Relaxed structures from a DFT study of these cases:
- tetrakis(ethylmethylamido)hafnium adsorbed on a full inhibitor layer of trimethoxy(propyl)silane (bound by Si(nPr)(OMe)3 → SiC5H13O2* + CH2O* + ½ H2; 2.0 per nm²) on bare W(110)
- the reaction Hf(NEtMe)4 → C12H31HfN4* + H* (by C-H scission; Hf(NEtMe)4 = tetrakis(ethylmethylamido)hafnium) at a full inhibitor layer of trimethoxy(propyl)silane (bound by Si(nPr)(OMe)3 → SiC5H13O2* + CH2O* + ½ H2; 2.0 per nm²) on bare W(110)
- the reaction [CH2O]* + Hf(NEtMe)4 → NEtMe* + [CH2O]Hf(NEtMe)3* (Hf(NEtMe)4 = tetrakis(ethylmethylamido)hafnium) at a full inhibitor layer of trimethoxy(propyl)silane (bound by Si(nPr)(OMe)3 → SiC5H13O2* + CH2O* + ½ H2; 2.0 per nm²) on bare W(110)
- the reaction Hf(NEtMe)4 → Hf(NEtMe)3* + NEtMe* (Hf(NEtMe)4 = tetrakis(ethylmethylamido)hafnium) at a full inhibitor layer of trimethoxy(propyl)silane (bound by Si(nPr)(OMe)3 → SiC5H13O2* + CH2O* + ½ H2; 2.0 per nm²) on bare W(110)
- tetrakis(ethylmethylamido)hafnium adsorbed on a full inhibitor layer of trimethoxy(propyl)silane (bound by Si(nPr)(OMe)3 → SiC5H13O2* + CH2O* + ½ H2; 2.0 per nm²), less one molecule per cell, on bare W(110)
- the reaction Hf(NEtMe)4 → C12H31HfN4* + H* (by C-H scission; Hf(NEtMe)4 = tetrakis(ethylmethylamido)hafnium) at a full inhibitor layer of trimethoxy(propyl)silane (bound by Si(nPr)(OMe)3 → SiC5H13O2* + CH2O* + ½ H2; 2.0 per nm²), less one molecule per cell, on bare W(110)

They can include metastable forms and reference structures, such as a clean host or a free molecule. Learned potentials proposed many of the starting structures, and made any amorphous part.

A slab (C24H62HfN4O6Si2W84), relaxed in r2SCAN+rVV10 with the first 42 atoms held:
183
Lattice="12.9382 0 0 -5.9863 11.47 0 0 0 30" pbc="T T F"
W 3.862 0.273 6
W 11.586 0.819 6
W 6.373 1.365 6
W 1.159 1.912 6
W 8.883 2.458 6
W 3.669 3.004 6
W -1.545 3.55 6
W 6.179 4.096 6
W 0.965 4.643 6
W 8.69 5.189 6
W 3.476 5.735 6
W -1.738 6.281 6
W 5.986 6.827 6
W 0.772 7.374 6
W 8.497 7.92 6
W 3.283 8.466 6
W -1.931 9.012 6
W 5.793 9.558 6
W 0.579 10.104 6
W -4.635 10.651 6
W 3.09 11.197 6
W 0 0 8.235
W 7.724 0.546 8.235
W 2.51 1.092 8.235
W 10.235 1.639 8.235
W 5.021 2.185 8.235
W -0.193 2.731 8.235
W 7.531 3.277 8.235
W 2.317 3.823 8.235
W 10.042 4.37 8.235
W 4.828 4.916 8.235
W -0.386 5.462 8.235
W 7.338 6.008 8.235
W 2.124 6.554 8.235
W -3.09 7.101 8.235
W 4.635 7.647 8.235
W -0.579 8.193 8.235
W 7.145 8.739 8.235
W 1.931 9.285 8.235
W -3.283 9.832 8.235
W 4.441 10.378 8.235
W -0.772 10.924 8.235
W 6.01 6.815 10.448
W 3.864 0.28 10.499
W 11.575 0.814 10.467
W 6.372 1.357 10.475
W 1.154 1.929 10.471
W 8.88 2.452 10.462
W 3.678 2.993 10.484
W -1.546 3.543 10.469
W 6.182 4.099 10.494
W 0.965 4.665 10.451
W 8.706 5.195 10.49
W 3.487 5.728 10.488
W -1.738 6.29 10.465
W 0.804 7.375 10.452
W 8.495 7.911 10.491
W 3.268 8.456 10.477
W -1.941 9.009 10.474
W 5.784 9.553 10.465
W 0.561 10.108 10.476
W -4.649 10.659 10.455
W 3.082 11.184 10.473
W 7.718 0.556 12.608
W 10.229 1.598 12.635
W -0.192 2.721 12.611
W 7.557 3.259 12.621
W 10.083 4.357 12.596
W -0.366 5.436 12.597
W 4.597 7.662 12.644
W -0.546 8.138 12.597
W 7.175 8.757 12.649
W 4.462 10.382 12.634
W 6.931 11.459 12.606
W 2.438 1.092 12.699
W 5.029 2.171 12.733
W 2.338 3.83 12.688
W 4.829 4.93 12.651
W 7.356 6.003 12.737
W 2.123 6.516 12.745
W -3.05 7.164 12.74
W 1.914 9.315 12.682
W -3.322 9.834 12.657
W -0.796 10.934 12.67
C -1.943 8.577 14.345
O -2.056 10.022 14.299
O 8.555 6.556 14.419
C 7.419 7.372 14.51
H -0.83 8.375 14.583
H 7.688 8.471 14.668
Si 3.056 2.776 14.839
H 10.199 4.339 14.829
Si 3.489 7.96 14.835
O 2.359 9.295 14.824
O 2.507 1.099 14.901
O 4.747 2.334 14.916
O 2.298 6.704 14.968
H 7.758 4.194 15.102
H 10.193 2.59 15.182
H -2.457 8.181 15.223
H 6.751 7.052 15.312
H 0.52 1.119 15.527
H -0.529 3.702 15.462
H -4.646 11.009 15.512
H 6.258 1.162 15.636
H 7.866 2.496 15.607
C 1.466 0.601 15.736
C 10.282 3.58 15.673
H 0.615 5.809 15.695
H 2.222 11.128 15.746
H 4.628 0.474 15.843
H 0.599 7.585 15.784
H 5.841 9.426 15.825
H 0.74 10.136 15.769
C 5.223 1.39 15.885
C 1.221 6.693 15.898
C 1.829 10.111 15.863
C 7.924 3.531 15.978
C -1.271 3.719 16.269
H 3.538 5.333 16.366
C 4.295 8.1 16.541
C 2.731 3.356 16.613
N 9.206 3.794 16.59
H 4.55 10.251 16.645
H 1.679 3.654 16.698
H 7.105 3.707 16.678
H 4.916 7.203 16.667
C 5.171 9.348 16.69
H 1.74 0.73 16.786
H -1.15 4.67 16.803
H 2.117 9.711 16.837
H 5.166 1.839 16.881
H 1.619 6.647 16.915
H -1.049 2.905 16.96
H 4.685 4.191 17.008
H -1.918 6.71 16.958
C 3.634 4.502 17.067
H -4.047 7.875 17.219
H -2.758 9.091 17.188
H 2.858 2.502 17.293
H 3.551 8.057 17.349
C -3.174 8.256 17.758
C -2.142 7.141 17.941
H 9.987 1.289 18.011
H 6.622 8.46 18.026
C 5.986 9.348 17.976
H 6.634 10.226 18.044
H 7.597 1.742 18.32
H -1.199 7.571 18.319
H 11.698 1.143 18.397
C 3.315 4.962 18.485
Hf 9.524 4.238 18.556
H 2.262 5.241 18.573
H 6.166 5.722 18.66
H -3.512 8.652 18.718
C 10.715 1.402 18.82
H 3.918 5.823 18.783
N -2.584 6.078 18.824
H 5.338 9.338 18.857
H 5.793 3.358 18.954
H 0.488 2.3 19.236
H 0.182 4.038 19.173
H 3.494 4.162 19.209
H 7.686 6.419 19.237
N 7.619 4.313 19.291
C 7.283 1.865 19.362
N 10.674 2.745 19.364
C 6.971 5.609 19.403
H 10.485 0.642 19.583
H 6.547 1.089 19.58
C 6.689 3.243 19.588
C 0.16 3.161 19.823
H 8.154 1.703 20.001
C -2.562 6.446 20.229
C -1.248 2.964 20.384
H 6.518 5.756 20.396
H -3.159 7.341 20.448
H 0.885 3.311 20.627
H 6.328 3.326 20.627
H -1.54 6.623 20.595
H 9.948 5.643 20.846
H -1.514 3.853 20.967
H 11.688 2.125 21.098

A slab (C12H30O6Si2W84), relaxed in r2SCAN+rVV10 with the first 42 atoms held:
134
Lattice="12.9382 0 0 -5.9863 11.47 0 0 0 27.5" pbc="T T F"
W 3.862 0.273 6
W 11.586 0.819 6
W 6.373 1.365 6
W 1.159 1.912 6
W 8.883 2.458 6
W 3.669 3.004 6
W -1.545 3.55 6
W 6.179 4.096 6
W 0.965 4.643 6
W 8.69 5.189 6
W 3.476 5.735 6
W -1.738 6.281 6
W 5.986 6.827 6
W 0.772 7.374 6
W 8.497 7.92 6
W 3.283 8.466 6
W -1.931 9.012 6
W 5.793 9.558 6
W 0.579 10.104 6
W -4.635 10.651 6
W 3.09 11.197 6
W 0 0 8.235
W 7.724 0.546 8.235
W 2.51 1.092 8.235
W 10.235 1.639 8.235
W 5.021 2.185 8.235
W -0.193 2.731 8.235
W 7.531 3.277 8.235
W 2.317 3.823 8.235
W 10.042 4.37 8.235
W 4.828 4.916 8.235
W -0.386 5.462 8.235
W 7.338 6.008 8.235
W 2.124 6.554 8.235
W -3.09 7.101 8.235
W 4.635 7.647 8.235
W -0.579 8.193 8.235
W 7.145 8.739 8.235
W 1.931 9.285 8.235
W -3.283 9.832 8.235
W 4.441 10.378 8.235
W -0.772 10.924 8.235
W 6.01 6.815 10.448
W 3.864 0.28 10.496
W 11.577 0.817 10.466
W 6.374 1.355 10.471
W 1.155 1.927 10.471
W 8.882 2.452 10.462
W 3.678 2.993 10.479
W -1.549 3.545 10.476
W 6.181 4.102 10.486
W 0.961 4.663 10.453
W 8.707 5.196 10.493
W 3.485 5.729 10.485
W -1.737 6.291 10.466
W 0.803 7.373 10.453
W 8.495 7.913 10.491
W 3.268 8.454 10.476
W -1.941 9.009 10.474
W 5.782 9.554 10.463
W 0.563 10.108 10.474
W -4.646 10.659 10.453
W 3.084 11.184 10.475
W 7.717 0.555 12.612
W 10.228 1.616 12.644
W -0.204 2.723 12.632
W 7.575 3.259 12.614
W 10.072 4.348 12.601
W 4.834 4.931 12.645
W -0.378 5.432 12.603
W 4.594 7.66 12.642
W -0.547 8.136 12.597
W 7.171 8.757 12.644
W 4.462 10.385 12.63
W 6.934 11.468 12.602
W 2.443 1.092 12.701
W 5.04 2.173 12.714
W 2.337 3.825 12.679
W 7.362 5.996 12.745
W 2.125 6.51 12.743
W -3.046 7.166 12.746
W 1.915 9.314 12.684
W -3.321 9.836 12.656
W -0.793 10.932 12.667
O -2.045 10.026 14.291
O 8.555 6.567 14.409
C -1.94 8.581 14.359
C 7.418 7.382 14.504
H -0.825 8.375 14.587
H 7.688 8.482 14.659
Si 3.09 2.788 14.833
Si 3.47 7.948 14.831
O 2.318 9.262 14.823
O 2.549 1.121 14.902
O 4.791 2.383 14.868
O 2.301 6.671 14.961
H 0.8 0.092 15.295
H 6.754 7.062 15.306
H -2.443 8.202 15.253
H 4.987 0.498 15.717
H 6.451 1.526 15.69
H 0.625 5.737 15.669
H 5.76 9.503 15.734
H 2.189 11.103 15.731
C 1.646 0.528 15.835
C 5.372 1.513 15.846
H 0.606 7.51 15.83
H 0.703 10.119 15.756
C 1.231 6.616 15.901
C 1.791 10.091 15.854
H 3.739 5.345 16.306
H -3.813 11.207 16.372
H 1.271 1.275 16.536
C 4.297 8.123 16.521
C 2.849 3.412 16.604
H 4.949 7.25 16.645
C 5.132 9.404 16.628
H 4.476 10.282 16.61
H 1.826 3.787 16.721
H 5.131 1.882 16.846
H 4.877 4.138 16.831
H 2.072 9.695 16.832
H 1.645 6.53 16.909
C 3.855 4.5 16.988
H 2.945 2.563 17.294
H 3.571 8.066 17.343
H 6.713 8.609 17.877
C 6.007 9.444 17.874
H 6.583 10.371 17.928
C 3.701 4.959 18.433
H 2.696 5.344 18.621
H 4.415 5.746 18.686
H 5.406 9.369 18.784
H 3.861 4.128 19.125

A slab (C24H62HfN4O6Si2W84), relaxed in r2SCAN+rVV10 with the first 42 atoms held:
183
Lattice="12.9382 0 0 -5.9863 11.47 0 0 0 30" pbc="T T F"
W 3.862 0.273 6
W 11.586 0.819 6
W 6.373 1.365 6
W 1.159 1.912 6
W 8.883 2.458 6
W 3.669 3.004 6
W -1.545 3.55 6
W 6.179 4.096 6
W 0.965 4.643 6
W 8.69 5.189 6
W 3.476 5.735 6
W -1.738 6.281 6
W 5.986 6.827 6
W 0.772 7.374 6
W 8.497 7.92 6
W 3.283 8.466 6
W -1.931 9.012 6
W 5.793 9.558 6
W 0.579 10.104 6
W -4.635 10.651 6
W 3.09 11.197 6
W 0 0 8.235
W 7.724 0.546 8.235
W 2.51 1.092 8.235
W 10.235 1.639 8.235
W 5.021 2.185 8.235
W -0.193 2.731 8.235
W 7.531 3.277 8.235
W 2.317 3.823 8.235
W 10.042 4.37 8.235
W 4.828 4.916 8.235
W -0.386 5.462 8.235
W 7.338 6.008 8.235
W 2.124 6.554 8.235
W -3.09 7.101 8.235
W 4.635 7.647 8.235
W -0.579 8.193 8.235
W 7.145 8.739 8.235
W 1.931 9.285 8.235
W -3.283 9.832 8.235
W 4.441 10.378 8.235
W -0.772 10.924 8.235
W 6.005 6.82 10.441
W 3.859 0.279 10.49
W 11.577 0.819 10.464
W 6.37 1.353 10.465
W 1.159 1.926 10.47
W 8.889 2.455 10.468
W 3.68 2.995 10.475
W -1.552 3.54 10.493
W 6.183 4.099 10.482
W 0.961 4.665 10.455
W 8.707 5.195 10.498
W 3.491 5.731 10.485
W -1.744 6.279 10.478
W 0.805 7.376 10.451
W 8.493 7.908 10.487
W 3.266 8.456 10.48
W -1.944 9.007 10.472
W 5.779 9.555 10.465
W 0.56 10.103 10.471
W -4.651 10.659 10.453
W 3.087 11.186 10.476
W 7.685 0.535 12.59
W -0.174 2.706 12.633
W 7.535 3.256 12.594
W 4.832 4.943 12.648
W -0.357 5.469 12.61
W -0.562 8.135 12.599
W 7.172 8.751 12.641
W -3.326 9.831 12.649
W 4.454 10.387 12.627
W 6.923 11.461 12.586
W 2.438 1.085 12.681
W 10.175 1.623 12.717
W 5.026 2.167 12.71
W 2.372 3.832 12.677
W 10.101 4.281 12.713
W 7.354 5.998 12.716
W 2.133 6.5 12.747
W -3.054 7.149 12.734
W 4.602 7.663 12.65
W 1.91 9.308 12.686
W -0.8 10.934 12.66
H -1.135 4.199 13.715
O -2.044 10.053 14.281
O 8.54 6.523 14.405
C -1.962 8.612 14.356
C 7.418 7.371 14.492
H 9.646 1.682 14.609
H -0.853 8.383 14.597
H 7.725 8.454 14.667
H -0.205 2.805 14.822
Si 3.083 2.791 14.833
C 9.868 2.832 14.788
H 7.656 3.037 14.776
Si 3.494 7.976 14.84
O 2.305 9.261 14.838
O 2.474 1.159 14.892
O 4.776 2.328 14.871
O 2.364 6.665 14.969
H -2.488 8.259 15.245
H 11.993 1.227 15.261
H 6.737 7.054 15.284
C 8.549 3.352 15.362
H 4.919 0.364 15.543
H 8.546 4.437 15.463
H -4.839 11.196 15.512
C -0.838 2.267 15.593
H 0.793 5.593 15.681
H 0.531 9.793 15.738
C 5.257 1.368 15.813
H 6.348 1.399 15.796
N 10.845 2.908 15.83
H -2.144 6.364 15.79
H 0.577 7.353 15.778
H 5.999 9.248 15.835
H 1.825 11.008 15.801
C 1.974 0.315 15.92
C 1.297 6.538 15.895
C 1.606 9.938 15.874
H 4.201 10.922 16.004
H 3.984 5.238 16.248
H -3.228 11.104 16.258
H 8.329 2.906 16.353
H -0.211 2.304 16.489
C 4.318 8.091 16.545
C 2.893 3.423 16.614
H 1.911 3.892 16.738
H 4.824 7.125 16.658
C 5.348 9.216 16.716
H 1.617 0.917 16.759
H 4.894 1.628 16.809
H 4.981 3.932 16.823
H -1.042 5.419 16.774
C -1.869 6.145 16.83
H 8.697 7.08 16.831
H 1.922 9.563 16.85
H 1.692 6.529 16.916
C 4.736 10.596 16.903
C 4.007 4.413 16.967
H 5.511 11.341 17.1
H 2.917 2.581 17.32
H -1.448 7.049 17.296
H 3.581 8.129 17.36
H 8.42 1.134 17.574
H 7.227 5.219 17.571
N 9.956 5.605 17.594
H 5.994 8.991 17.574
H 4.036 10.611 17.744
Hf 10.459 3.662 17.753
C 8.9 6.572 17.785
C 7.618 5.942 18.292
H 6.438 2.52 18.371
C 3.923 4.946 18.392
H 3.012 5.529 18.545
H 6.858 6.71 18.45
H -3.706 7.356 18.486
H 6.232 0.774 18.617
C 8.294 1.433 18.621
H 12.044 1.532 18.63
H 4.771 5.589 18.633
H 0.759 2.132 18.692
N -0.737 3.603 18.807
C 6.813 1.65 18.915
N 9.125 2.593 18.871
H -0.223 5.627 18.96
C -0.247 2.27 19.126
H 3.91 4.124 19.114
H 1.14 4.506 19.135
H 8.652 0.58 19.224
H 7.778 5.42 19.239
C 0.077 4.659 19.368
H 6.635 1.814 19.979
C 9.107 3.002 20.267
H 9.849 3.789 20.446
H -0.01 4.73 20.461
C -0.192 1.934 20.614
H 8.135 3.402 20.581
H 0.125 0.898 20.755
H 9.355 2.164 20.938
H 11.766 2.061 21.075
H 0.52 2.571 21.14

A slab (C24H62HfN4O6Si2W84), relaxed in r2SCAN+rVV10 with the first 42 atoms held:
183
Lattice="12.9382 0 0 -5.9863 11.47 0 0 0 30" pbc="T T F"
W 3.862 0.273 6
W 11.586 0.819 6
W 6.373 1.365 6
W 1.159 1.912 6
W 8.883 2.458 6
W 3.669 3.004 6
W -1.545 3.55 6
W 6.179 4.096 6
W 0.965 4.643 6
W 8.69 5.189 6
W 3.476 5.735 6
W -1.738 6.281 6
W 5.986 6.827 6
W 0.772 7.374 6
W 8.497 7.92 6
W 3.283 8.466 6
W -1.931 9.012 6
W 5.793 9.558 6
W 0.579 10.104 6
W -4.635 10.651 6
W 3.09 11.197 6
W 0 0 8.235
W 7.724 0.546 8.235
W 2.51 1.092 8.235
W 10.235 1.639 8.235
W 5.021 2.185 8.235
W -0.193 2.731 8.235
W 7.531 3.277 8.235
W 2.317 3.823 8.235
W 10.042 4.37 8.235
W 4.828 4.916 8.235
W -0.386 5.462 8.235
W 7.338 6.008 8.235
W 2.124 6.554 8.235
W -3.09 7.101 8.235
W 4.635 7.647 8.235
W -0.579 8.193 8.235
W 7.145 8.739 8.235
W 1.931 9.285 8.235
W -3.283 9.832 8.235
W 4.441 10.378 8.235
W -0.772 10.924 8.235
W 6.005 6.822 10.441
W 3.86 0.28 10.494
W 11.58 0.819 10.465
W 6.372 1.355 10.464
W 1.16 1.926 10.468
W 8.889 2.459 10.468
W 3.678 2.995 10.474
W -1.552 3.536 10.479
W 6.181 4.101 10.481
W 0.96 4.662 10.451
W 8.703 5.198 10.495
W 3.486 5.733 10.485
W -1.743 6.279 10.479
W 0.803 7.375 10.457
W 8.497 7.911 10.491
W 3.267 8.457 10.479
W -1.944 9.007 10.475
W 5.782 9.556 10.463
W 0.561 10.106 10.469
W -4.646 10.661 10.455
W 3.088 11.189 10.478
W 7.696 0.538 12.593
W -0.189 2.725 12.626
W 7.536 3.26 12.599
W 4.822 4.942 12.643
W -0.353 5.447 12.613
W 4.597 7.668 12.649
W -0.547 8.166 12.586
W 7.176 8.766 12.631
W 4.455 10.394 12.63
W 6.929 11.465 12.597
W 2.44 1.09 12.697
W 10.191 1.633 12.706
W 5.034 2.169 12.699
W 2.356 3.835 12.671
W 10.107 4.296 12.693
W 7.338 6 12.71
W 2.121 6.507 12.746
W 1.912 9.316 12.688
W -3.31 9.832 12.662
W -0.795 10.938 12.668
W -3.069 7.156 12.772
H -2.021 5.679 13.745
O -2.048 10.049 14.309
O 8.466 6.565 14.42
C -1.947 8.608 14.365
C 7.347 7.412 14.48
H 9.794 1.904 14.619
H -0.829 8.388 14.575
H 7.618 3.042 14.723
C 9.854 3.083 14.715
H -0.238 3.251 14.711
H 7.648 8.5 14.66
Si 3.138 2.815 14.806
Si 3.473 7.954 14.832
O 2.307 9.257 14.826
O 2.552 1.169 14.902
O 4.828 2.349 14.86
O 2.317 6.669 14.983
H 12.066 1.646 15.303
C 8.486 3.415 15.319
H 6.649 7.104 15.259
H -2.438 8.235 15.266
C -0.818 2.718 15.537
H 8.372 4.486 15.484
H -4.743 11.173 15.478
H 4.862 0.414 15.622
H 6.392 1.325 15.687
H 0.661 5.722 15.721
H 5.698 9.603 15.69
H 2.115 11.09 15.729
C 5.31 1.394 15.807
N 10.835 3.305 15.754
H 0.609 7.497 15.839
H 0.669 10.052 15.779
C 1.904 0.443 15.938
C 1.254 6.617 15.926
C 1.76 10.061 15.859
H 4.028 5.322 16.196
H 8.324 2.888 16.278
H -0.166 2.865 16.406
C 4.302 8.178 16.521
H -3.337 11.397 16.549
H 1.315 1.115 16.567
C 2.958 3.496 16.565
H 9.089 7.3 16.644
C 5.091 9.491 16.598
H 4.401 10.342 16.583
H 1.983 3.982 16.672
H 5.053 4.024 16.742
H 4.987 7.333 16.661
H 5.065 1.734 16.818
H -2.222 6.652 16.824
H 2.073 9.68 16.834
C 4.074 4.49 16.904
H 1.672 6.561 16.935
H 9.346 1.043 17.247
H 2.969 2.665 17.285
C -3.164 6.834 17.365
H 3.585 8.112 17.351
H 7.239 6.131 17.542
Hf 10.479 3.997 17.688
H 6.74 8.785 17.811
C 5.99 9.582 17.824
N 9.235 5.584 17.865
H 6.518 10.54 17.863
H 7.303 0.004 18.135
H 7.057 1.759 18.118
H -2.943 7.564 18.157
C 9.129 1.171 18.314
C 4 5.007 18.335
C 7.866 5.679 18.332
H 7.484 4.664 18.485
H 3.047 5.508 18.527
H 4.799 5.723 18.544
C 7.639 0.95 18.566
H -0.288 2.37 18.668
N 9.589 2.487 18.71
H 1.133 3.407 18.715
N -0.715 4.411 18.676
H -0.767 6.51 18.68
H 5.416 9.477 18.749
H 9.703 0.39 18.842
H 0.832 5.817 18.976
C 0.112 3.292 19.112
H 4.086 4.186 19.053
C -0.243 5.687 19.171
H 8.053 7.506 19.503
H 7.412 0.921 19.632
C 7.707 6.478 19.622
H 6.66 6.517 19.929
C 9.407 2.767 20.125
H -0.39 5.81 20.253
H 8.35 2.849 20.41
H 9.879 3.72 20.387
H 8.286 6.017 20.426
C 0.196 3.1 20.625
H 9.866 1.99 20.757
H 0.779 2.207 20.858
H -0.797 2.985 21.06
H 0.686 3.947 21.108

A slab (C12H30O6Si2W84), relaxed in r2SCAN+rVV10 with the first 42 atoms held:
134
Lattice="12.9382 0 0 -5.9863 11.47 0 0 0 27.5" pbc="T T F"
W 3.862 0.273 6
W 11.586 0.819 6
W 6.373 1.365 6
W 1.159 1.912 6
W 8.883 2.458 6
W 3.669 3.004 6
W -1.545 3.55 6
W 6.179 4.096 6
W 0.965 4.643 6
W 8.69 5.189 6
W 3.476 5.735 6
W -1.738 6.281 6
W 5.986 6.827 6
W 0.772 7.374 6
W 8.497 7.92 6
W 3.283 8.466 6
W -1.931 9.012 6
W 5.793 9.558 6
W 0.579 10.104 6
W -4.635 10.651 6
W 3.09 11.197 6
W 0 0 8.235
W 7.724 0.546 8.235
W 2.51 1.092 8.235
W 10.235 1.639 8.235
W 5.021 2.185 8.235
W -0.193 2.731 8.235
W 7.531 3.277 8.235
W 2.317 3.823 8.235
W 10.042 4.37 8.235
W 4.828 4.916 8.235
W -0.386 5.462 8.235
W 7.338 6.008 8.235
W 2.124 6.554 8.235
W -3.09 7.101 8.235
W 4.635 7.647 8.235
W -0.579 8.193 8.235
W 7.145 8.739 8.235
W 1.931 9.285 8.235
W -3.283 9.832 8.235
W 4.441 10.378 8.235
W -0.772 10.924 8.235
W 6.011 6.814 10.447
W 3.863 0.279 10.496
W 11.578 0.817 10.466
W 6.374 1.355 10.471
W 1.155 1.927 10.471
W 8.883 2.452 10.462
W 3.677 2.993 10.479
W -1.548 3.545 10.476
W 6.181 4.101 10.486
W 0.962 4.664 10.453
W 8.707 5.196 10.492
W 3.485 5.729 10.485
W -1.737 6.291 10.466
W 0.803 7.373 10.453
W 8.495 7.912 10.491
W 3.268 8.455 10.477
W -1.941 9.009 10.474
W 5.783 9.555 10.463
W 0.562 10.108 10.474
W -4.647 10.659 10.455
W 3.084 11.185 10.475
W 7.718 0.556 12.61
W 10.229 1.616 12.644
W -0.202 2.724 12.632
W 7.577 3.259 12.613
W 10.073 4.347 12.601
W 4.832 4.929 12.643
W -0.378 5.433 12.604
W 4.594 7.661 12.64
W -0.548 8.136 12.598
W 7.172 8.754 12.645
W 4.464 10.388 12.631
W 6.935 11.468 12.603
W 2.444 1.093 12.704
W 5.041 2.17 12.713
W 2.334 3.826 12.68
W 7.362 5.993 12.743
W 2.124 6.511 12.743
W -3.046 7.164 12.745
W 1.914 9.316 12.682
W -3.32 9.835 12.657
W -0.795 10.933 12.668
O -2.044 10.025 14.291
O 8.554 6.563 14.409
C -1.941 8.581 14.36
C 7.416 7.376 14.503
H -0.826 8.376 14.586
H 7.683 8.476 14.658
Si 3.099 2.795 14.828
Si 3.474 7.953 14.83
O 2.325 9.27 14.819
O 2.559 1.121 14.911
O 4.793 2.375 14.864
O 2.301 6.679 14.96
H 6.752 7.055 15.305
H -2.443 8.202 15.255
H -4.663 11.083 15.525
H 0.587 1.232 15.581
H 4.973 0.503 15.745
H 6.453 1.507 15.674
H 0.624 5.748 15.67
H 5.76 9.512 15.734
H 0.706 10.126 15.746
H 2.195 11.106 15.736
C 1.507 0.663 15.761
C 5.377 1.514 15.849
H 0.611 7.521 15.834
C 1.233 6.624 15.902
C 1.793 10.094 15.852
H 3.73 5.362 16.3
C 4.302 8.125 16.519
C 2.857 3.422 16.596
H 4.955 7.252 16.639
C 5.137 9.405 16.631
H 4.48 10.282 16.624
H 1.831 3.789 16.716
H 1.814 0.761 16.805
H 5.159 1.906 16.845
H 4.882 4.159 16.802
H 2.068 9.692 16.829
H 1.648 6.535 16.909
C 3.86 4.514 16.975
H 2.961 2.574 17.287
H 3.577 8.064 17.342
H 6.726 8.601 17.864
C 6.019 9.435 17.872
H 6.595 10.362 17.931
C 3.724 4.964 18.425
H 2.719 5.344 18.629
H 4.438 5.753 18.672
H 5.423 9.353 18.785
H 3.897 4.129 19.11
